Relaxed structures from a DFT study of Sb on Si's site at the perfect screw dislocation in Si (Fd-3m)

They can include metastable forms and reference structures, such as a clean host or a free molecule. Learned potentials proposed many of the starting structures, and made any amorphous part.

The defect in the dipole's cell (SbSi575, charge +1), relaxed in r2SCAN:
576
Lattice="20.3435 -18.8596 1.9249 19.8426 18.8596 -1.9245 0 0 15.3992" pbc="T T T"
Si 28.89 9.817 -0.955
Si 13.286 8.961 -0.69
Si 26.655 9.08 -0.733
Si 13.279 6.606 -0.626
Si 15.505 9.769 -0.551
Si 24.412 13.011 -0.574
Si 17.763 5.876 -0.46
Si 24.436 5.93 -0.529
Si 19.974 9.04 -0.491
Si 22.195 9.846 -0.533
Si 15.507 12.127 -0.518
Si 22.19 12.204 -0.483
Si 19.98 6.684 -0.448
Si 17.724 12.931 -0.443
Si 17.79 3.522 -0.32
Si 17.705 15.286 -0.311
Si 19.915 16.104 -0.29
Si 13.569 -0.453 0.048
Si 15.733 0.363 -0.029
Si 39.069 0.387 0.009
Si 19.855 18.455 -0.044
Si 5.598 0.441 0.08
Si 24.638 -3.504 0.397
Si 13.503 -2.811 0.359
Si 28.657 0.65 0.412
Si 5.487 2.785 0.358
Si 34.549 3.491 0.392
Si 26.862 -2.696 0.546
Si 32.323 2.699 0.529
Si 11.319 -3.701 0.643
Si 7.719 3.507 0.608
Si 11.307 -6.02 0.718
Si 7.71 5.881 0.703
Si 29.14 -6.68 0.843
Si 30.013 6.677 0.851
Si 30.022 9.035 0.922
Si 9.055 -6.684 1.044
Si 9.925 9.011 0.972
Si 9.925 6.648 1.05
Si 31.362 -5.928 1.19
Si 27.756 6.032 1.182
Si 12.163 9.748 1.193
Si 25.545 9.854 1.241
Si 31.364 -3.556 1.307
Si 12.204 2.677 1.35
Si 27.735 3.718 1.274
Si 14.41 5.842 1.345
Si 25.545 12.217 1.301
Si 6.764 -2.664 1.378
Si 16.632 6.644 1.44
Si 23.321 6.711 1.407
Si 16.627 9 1.39
Si 23.318 9.067 1.374
Si 18.847 9.805 1.433
Si 14.383 12.906 1.395
Si 4.546 -3.486 1.5
Si 33.592 -2.811 1.532
Si 25.556 2.8 1.538
Si 14.425 3.484 1.492
Si 21.103 5.905 1.484
Si 18.841 12.16 1.476
Si 21.058 12.967 1.466
Si 10.286 -0.55 1.602
Si 18.913 2.737 1.639
Si 21.124 3.549 1.617
Si 21.031 15.321 1.606
Si 33.511 -0.47 1.851
Si 23.314 -0.382 1.926
Si 2.201 0.417 1.906
Si 12.405 0.353 1.882
Si 18.984 0.387 1.904
Si 25.474 0.439 1.857
Si 35.727 0.363 1.918
Si 16.779 -0.432 1.954
Si 6.678 -0.339 2.027
Si 19.162 -16.121 2.181
Si 21.372 -15.305 2.202
Si 21.274 -3.54 2.209
Si 16.831 -2.784 2.185
Si 21.349 -12.95 2.332
Si 19.086 -6.699 2.338
Si 21.304 -5.894 2.349
Si 14.619 -3.588 2.289
Si 23.483 -2.723 2.257
Si 35.664 2.707 2.269
Si 4.363 3.575 2.284
Si 16.89 -12.213 2.373
Si 23.567 -12.148 2.408
Si 16.877 -9.856 2.423
Si 23.564 -9.79 2.44
Si 19.099 -9.055 2.381
Si 14.632 -5.943 2.419
Si 14.667 -13.009 2.465
Si 25.786 -6.63 2.514
Si 10.154 -2.773 2.511
Si 12.414 -9.087 2.623
Si 25.784 -8.985 2.578
Si 12.417 -6.739 2.63
Si 28.034 -3.499 2.588
Si 31.155 3.497 2.576
Si 28.024 -5.868 2.704
Si 8.814 2.867 2.655
Si 31.153 5.86 2.701
Si 8.712 0.561 2.931
Si 28.775 0.591 2.892
Si 28.892 9.833 2.902
Si 7.935 -5.866 3.036
Si 11.059 5.846 3.043
Si 32.515 -6.763 3.114
Si 28.902 2.9 3.109
Si 26.659 9.087 3.149
Si 7.947 -3.497 3.154
Si 30.24 -2.773 3.229
Si 11.061 3.48 3.183
Si 13.285 6.627 3.231
Si 26.653 6.734 3.166
Si 13.282 8.987 3.166
Si 24.434 5.938 3.331
Si 15.506 9.776 3.299
Si 22.192 9.839 3.314
Si 15.502 12.132 3.331
Si 24.409 13 3.266
Si 17.756 5.869 3.388
Si 19.976 6.677 3.398
Si 19.971 9.033 3.356
Si 22.188 12.196 3.364
Si 17.72 12.938 3.409
Si 34.717 -3.598 3.454
Si 3.397 -2.718 3.482
Si 15.564 2.697 3.474
Si 17.779 3.513 3.526
Si 24.446 3.584 3.461
Si 17.698 15.293 3.541
Si 36.929 -2.788 3.553
Si 22.237 2.771 3.566
Si 19.909 16.107 3.564
Si 26.741 -0.342 3.731
Si 3.245 -0.378 3.82
Si 36.89 -0.435 3.792
Si 15.605 0.355 3.829
Si 22.275 0.421 3.837
Si 39.093 0.385 3.837
Si 19.841 18.456 3.83
Si 13.38 -0.459 3.93
Si 20.09 -0.401 3.86
Si 5.409 0.436 3.898
Si 32.5 0.363 3.869
Si 22.497 -16.093 4.1
Si 18.038 -15.343 4.14
Si 17.949 -3.569 4.126
Si 20.159 -2.753 4.104
Si 30.385 -0.552 4.145
Si 24.629 -3.489 4.244
Si 13.49 -2.803 4.208
Si 5.474 2.794 4.209
Si 18.01 -12.986 4.277
Si 24.688 -12.932 4.335
Si 20.23 -12.179 4.267
Si 20.221 -9.822 4.308
Si 15.754 -6.725 4.332
Si 22.435 -6.659 4.299
Si 17.972 -5.923 4.257
Si 34.525 3.492 4.255
Si 13.543 -12.236 4.437
Si 15.759 -9.081 4.365
Si 22.443 -9.018 4.35
Si 24.657 -5.852 4.395
Si 26.848 -2.669 4.364
Si 32.304 2.687 4.4
Si 26.911 -12.152 4.506
Si 13.54 -9.883 4.502
Si 26.91 -9.797 4.519
Si 11.258 -3.525 4.458
Si 7.658 3.684 4.494
Si 11.266 -5.899 4.554
Si 7.67 6.002 4.569
Si 29.147 -6.69 4.692
Si 30.018 6.659 4.693
Si 29.139 -9.048 4.765
Si 9.93 9.021 4.821
Si 30.02 9.021 4.766
Si 9.051 -6.665 4.903
Si 9.922 6.663 4.895
Si 31.399 -6.028 5.016
Si 27.798 5.905 5.041
Si 31.416 -3.707 5.089
Si 27.797 3.535 5.144
Si 12.161 9.765 5.065
Si 25.528 9.88 5.093
Si 6.774 -2.696 5.199
Si 12.214 2.647 5.228
Si 14.41 5.827 5.194
Si 16.628 8.998 5.239
Si 23.312 9.07 5.227
Si 25.53 12.232 5.157
Si 4.552 -3.503 5.338
Si 14.434 3.466 5.346
Si 21.094 5.909 5.334
Si 16.631 6.639 5.291
Si 23.311 6.713 5.26
Si 18.85 9.804 5.282
Si 18.846 12.161 5.322
Si 14.385 12.907 5.252
Si 21.065 12.971 5.313
Si 33.599 -2.814 5.38
Si 25.571 2.792 5.386
Si 8.692 0.531 5.451
Si 18.904 2.738 5.486
Si 21.114 3.555 5.466
Si 21.042 15.327 5.451
Si 33.669 -0.455 5.695
Si 6.573 -0.372 5.731
Si 18.962 0.387 5.733
Si 25.661 0.447 5.666
Si 16.775 -0.434 5.759
Si 23.444 -0.373 5.763
Si 2.203 0.415 5.805
Si 35.833 0.363 5.769
Si 12.301 0.323 5.877
Si 19.17 -16.125 6.026
Si 21.381 -15.314 6.048
Si 16.823 -2.784 6.026
Si 14.613 -3.593 6.134
Si 21.283 -3.53 6.063
Si 23.497 -2.715 6.114
Si 35.681 2.703 6.108
Si 4.36 3.573 6.14
Si 21.355 -12.958 6.181
Si 16.886 -12.21 6.226
Si 19.099 -9.05 6.233
Si 19.091 -6.694 6.191
Si 21.31 -5.887 6.201
Si 14.664 -13.011 6.326
Si 23.574 -12.155 6.257
Si 16.878 -9.853 6.276
Si 23.564 -9.799 6.289
Si 14.631 -5.947 6.26
Si 12.408 -9.086 6.445
Si 25.791 -9.018 6.421
Si 12.408 -6.729 6.432
Si 25.783 -6.656 6.357
Si 28.005 -3.508 6.403
Si 8.822 2.753 6.361
Si 31.124 3.487 6.439
Si 28.008 -5.874 6.543
Si 10.164 -2.882 6.504
Si 31.137 5.856 6.556
Si 30.364 -0.585 6.663
Si 28.89 9.819 6.746
Si 10.267 -0.577 6.781
Si 7.918 -5.86 6.895
Si 30.253 -2.893 6.925
Si 11.042 5.843 6.885
Si 32.509 -6.742 6.996
Si 7.917 -3.496 7.034
Si 11.03 3.476 7.005
Si 26.648 6.737 6.966
Si 13.287 8.958 7.007
Si 26.654 9.084 6.97
Si 28.912 2.773 7.076
Si 13.28 6.604 7.073
Si 15.505 9.769 7.149
Si 24.412 13.012 7.128
Si 17.762 5.877 7.241
Si 24.435 5.932 7.173
Si 19.973 9.04 7.209
Si 22.194 9.847 7.167
Si 15.507 12.126 7.18
Si 22.189 12.204 7.218
Si 34.717 -3.599 7.3
Si 3.416 -2.72 7.325
Si 15.58 2.705 7.334
Si 24.445 3.577 7.304
Si 19.98 6.684 7.253
Si 17.725 12.93 7.256
Si 36.925 -2.787 7.412
Si 22.234 2.77 7.406
Si 17.789 3.523 7.382
Si 17.705 15.285 7.387
Si 19.915 16.103 7.409
Si 32.396 0.326 7.562
Si 22.279 0.417 7.64
Si 13.569 -0.453 7.749
Si 3.377 -0.377 7.679
Si 20.075 -0.402 7.687
Si 26.646 -0.375 7.699
Si 36.886 -0.437 7.676
Si 15.733 0.364 7.672
Si 39.072 0.387 7.706
Si 19.858 18.455 7.652
Si 5.6 0.441 7.779
Si 28.761 0.543 7.943
Si 22.492 -16.092 7.961
Si 18.046 -15.338 7.984
Si 17.94 -3.564 7.973
Si 20.151 -2.752 7.95
Si 18.015 -12.984 8.124
Si 20.233 -12.179 8.112
Si 22.434 -6.664 8.148
Si 17.964 -5.92 8.105
Si 24.636 -3.508 8.094
Si 13.504 -2.811 8.059
Si 5.487 2.785 8.057
Si 34.528 3.473 8.089
Si 24.69 -12.931 8.194
Si 20.223 -9.824 8.155
Si 15.752 -9.081 8.215
Si 22.443 -9.021 8.198
Si 15.745 -6.724 8.183
Si 24.656 -5.866 8.24
Si 26.855 -2.699 8.228
Si 32.31 2.65 8.212
Si 13.527 -12.227 8.289
Si 13.524 -9.863 8.349
Si 11.319 -3.701 8.343
Si 7.719 3.507 8.307
Si 26.905 -12.132 8.404
Si 26.907 -9.782 8.395
Si 11.307 -6.02 8.418
Si 7.71 5.882 8.402
Si 29.143 -6.68 8.534
Si 30.014 6.674 8.547
Si 29.143 -9.042 8.616
Si 30.022 9.033 8.621
Si 9.055 -6.683 8.744
Si 9.925 6.648 8.749
Si 9.925 9.011 8.669
Si 31.365 -5.93 8.874
Si 31.372 -3.562 8.947
Si 27.748 3.693 8.95
Si 27.762 6.012 8.873
Si 12.164 9.746 8.889
Si 25.545 9.854 8.943
Si 12.203 2.677 9.05
Si 14.409 5.843 9.046
Si 25.545 12.218 9.003
Si 6.764 -2.664 9.078
Si 16.631 6.644 9.141
Si 23.321 6.712 9.108
Si 16.627 9 9.091
Si 23.318 9.068 9.075
Si 18.847 9.806 9.134
Si 14.382 12.906 9.093
Si 4.545 -3.485 9.201
Si 33.591 -2.81 9.226
Si 25.565 2.797 9.232
Si 14.424 3.485 9.193
Si 21.103 5.906 9.184
Si 18.84 12.161 9.177
Si 21.057 12.968 9.166
Si 10.285 -0.549 9.302
Si 18.913 2.737 9.34
Si 21.124 3.55 9.318
Si 21.03 15.321 9.306
Si 33.505 -0.462 9.488
Si 25.494 0.437 9.54
Si 23.33 -0.381 9.62
Si 2.203 0.417 9.605
Si 12.404 0.354 9.583
Si 18.984 0.387 9.606
Si 35.722 0.362 9.601
Si 16.779 -0.431 9.655
Si 6.677 -0.339 9.727
Si 19.162 -16.122 9.88
Si 21.372 -15.305 9.901
Si 21.274 -3.54 9.908
Si 16.831 -2.784 9.886
Si 21.348 -12.951 10.032
Si 19.086 -6.701 10.037
Si 21.304 -5.894 10.047
Si 14.619 -3.588 9.989
Si 23.484 -2.724 9.954
Si 35.661 2.704 9.962
Si 4.363 3.574 9.983
Si 16.883 -12.219 10.072
Si 23.567 -12.149 10.107
Si 16.875 -9.861 10.123
Si 23.564 -9.792 10.139
Si 19.097 -9.057 10.08
Si 14.632 -5.943 10.119
Si 14.66 -13.023 10.163
Si 25.784 -6.634 10.211
Si 10.154 -2.773 10.211
Si 12.414 -9.089 10.322
Si 25.784 -8.988 10.276
Si 12.417 -6.74 10.33
Si 28.026 -3.511 10.267
Si 31.155 3.487 10.254
Si 28.022 -5.876 10.396
Si 28.77 0.579 10.442
Si 8.813 2.867 10.354
Si 31.153 5.852 10.396
Si 8.711 0.562 10.631
Si 28.893 9.83 10.601
Si 7.935 -5.865 10.736
Si 11.059 5.847 10.743
Si 32.516 -6.766 10.799
Si 28.91 2.874 10.786
Si 26.662 9.078 10.846
Si 7.947 -3.497 10.854
Si 30.25 -2.834 10.88
Si 11.061 3.481 10.883
Si 13.284 6.63 10.931
Si 26.659 6.722 10.858
Si 13.28 8.992 10.866
Si 24.437 5.935 11.029
Si 15.505 9.777 11
Si 22.192 9.839 11.015
Si 15.5 12.133 11.03
Si 24.409 13.001 10.966
Si 34.717 -3.597 11.145
Si 17.756 5.869 11.088
Si 19.975 6.678 11.098
Si 19.971 9.034 11.056
Si 22.188 12.196 11.064
Si 17.719 12.939 11.109
Si 3.396 -2.717 11.183
Si 15.563 2.697 11.174
Si 17.779 3.513 11.226
Si 24.452 3.581 11.154
Si 17.697 15.294 11.241
Si 36.929 -2.789 11.251
Si 22.242 2.769 11.264
Si 19.908 16.107 11.264
Si 26.769 -0.347 11.41
Si 3.244 -0.377 11.521
Si 36.892 -0.435 11.474
Si 15.604 0.356 11.529
Si 22.286 0.419 11.532
Si 32.545 0.377 11.531
Si 39.094 0.385 11.531
Si 19.837 18.457 11.529
Si 30.436 -0.574 11.57
Si 13.379 -0.459 11.63
Si 20.098 -0.402 11.559
Si 5.409 0.437 11.598
Si 22.497 -16.094 11.799
Si 18.035 -15.344 11.838
Si 17.95 -3.569 11.825
Si 20.16 -2.753 11.804
Si 24.631 -3.491 11.94
Si 13.49 -2.803 11.908
Si 5.474 2.795 11.909
Si 18.008 -12.987 11.976
Si 24.688 -12.932 12.034
Si 20.229 -12.18 11.966
Si 20.22 -9.822 12.007
Si 22.442 -9.019 12.049
Si 15.754 -6.726 12.031
Si 22.434 -6.66 11.997
Si 17.972 -5.924 11.956
Si 26.853 -2.675 12.049
Si 34.526 3.491 11.951
Si 13.541 -12.24 12.134
Si 15.758 -9.083 12.063
Si 24.657 -5.854 12.092
Si 32.3 2.691 12.088
Si 26.911 -12.152 12.205
Si 13.539 -9.886 12.2
Si 26.909 -9.798 12.218
Si 11.258 -3.525 12.157
Si 7.658 3.684 12.194
Si 11.266 -5.9 12.254
Si 7.67 6.003 12.269
Si 29.144 -6.691 12.389
Si 30.019 6.655 12.388
Si 29.139 -9.049 12.464
Si 9.929 9.023 12.521
Si 30.02 9.019 12.465
Si 9.051 -6.666 12.602
Si 9.922 6.665 12.595
Si 31.403 -6.044 12.706
Si 27.803 5.893 12.735
Si 31.427 -3.724 12.765
Si 27.803 3.517 12.832
Si 12.159 9.77 12.767
Si 25.53 9.876 12.789
Si 6.773 -2.696 12.899
Si 12.213 2.648 12.927
Si 14.409 5.829 12.894
Si 16.628 8.998 12.938
Si 23.313 9.069 12.925
Si 25.531 12.229 12.855
Si 4.552 -3.502 13.038
Si 14.433 3.467 13.046
Si 21.096 5.908 13.033
Si 16.631 6.639 12.99
Si 23.313 6.712 12.958
Si 18.849 9.805 12.981
Si 18.845 12.162 13.022
Si 14.384 12.908 12.953
Si 21.064 12.972 13.013
Si 33.604 -2.817 13.08
Si 25.574 2.791 13.082
Si 8.691 0.532 13.151
Si 18.905 2.737 13.185
Si 21.116 3.554 13.164
Si 21.041 15.328 13.151
Si 33.696 -0.453 13.372
Si 6.573 -0.372 13.432
Si 18.965 0.386 13.43
Si 25.683 0.447 13.352
Si 16.776 -0.435 13.457
Si 23.458 -0.373 13.458
Si 2.2 0.415 13.505
Si 35.856 0.368 13.458
Si 12.3 0.323 13.576
Si 19.17 -16.125 13.723
Si 21.381 -15.314 13.746
Si 16.823 -2.785 13.725
Si 14.614 -3.594 13.834
Si 21.287 -3.53 13.762
Si 23.504 -2.715 13.812
Si 35.685 2.707 13.804
Si 4.359 3.573 13.84
Si 21.354 -12.959 13.879
Si 16.886 -12.211 13.925
Si 19.1 -9.05 13.932
Si 19.092 -6.694 13.891
Si 21.311 -5.886 13.9
Si 14.663 -13.011 14.024
Si 23.572 -12.158 13.957
Si 16.878 -9.853 13.975
Si 23.56 -9.803 13.988
Si 14.631 -5.948 13.96
Si 12.408 -9.088 14.143
Si 25.787 -9.027 14.121
Si 12.408 -6.73 14.131
Si 25.77 -6.668 14.057
Si 27.969 -3.538 14.105
Si 8.822 2.754 14.061
Si 31.124 3.488 14.143
Si 27.995 -5.899 14.246
Si 10.164 -2.883 14.203
Sb 30.328 -0.55 14.314
Si 31.135 5.859 14.257
Si 10.267 -0.577 14.481
Si 7.918 -5.861 14.594
Si 30.237 -3.062 14.639
Si 11.042 5.844 14.585
Si 32.506 -6.734 14.702
Si 7.917 -3.496 14.733
Si 11.03 3.476 14.704
Si 26.649 6.732 14.66
Si 28.901 2.812 14.801
Si 34.716 -3.598 15.005
Si 3.416 -2.719 15.024
Si 15.58 2.704 15.032
Si 24.446 3.575 15.002
Si 36.924 -2.785 15.112
Si 22.235 2.768 15.104
Si 22.284 0.416 15.334
Si 32.555 0.399 15.297
Si 3.374 -0.376 15.379
Si 20.077 -0.403 15.384
Si 26.621 -0.373 15.415
Si 36.881 -0.436 15.381
Si 20.152 -2.753 15.649
Si 22.491 -16.091 15.661
Si 18.051 -15.335 15.682
Si 17.941 -3.565 15.671
Si 18.017 -12.982 15.822
Si 20.235 -12.178 15.812
Si 22.434 -6.662 15.849
Si 17.965 -5.921 15.805
Si 24.689 -12.931 15.894
Si 20.223 -9.822 15.855
Si 15.752 -9.081 15.915
Si 22.444 -9.019 15.898
Si 15.745 -6.724 15.882
Si 24.657 -5.864 15.942
Si 13.527 -12.227 15.988
Si 13.523 -9.862 16.048
Si 26.905 -12.133 16.105
Si 26.905 -9.783 16.097
Si 29.142 -9.043 16.318
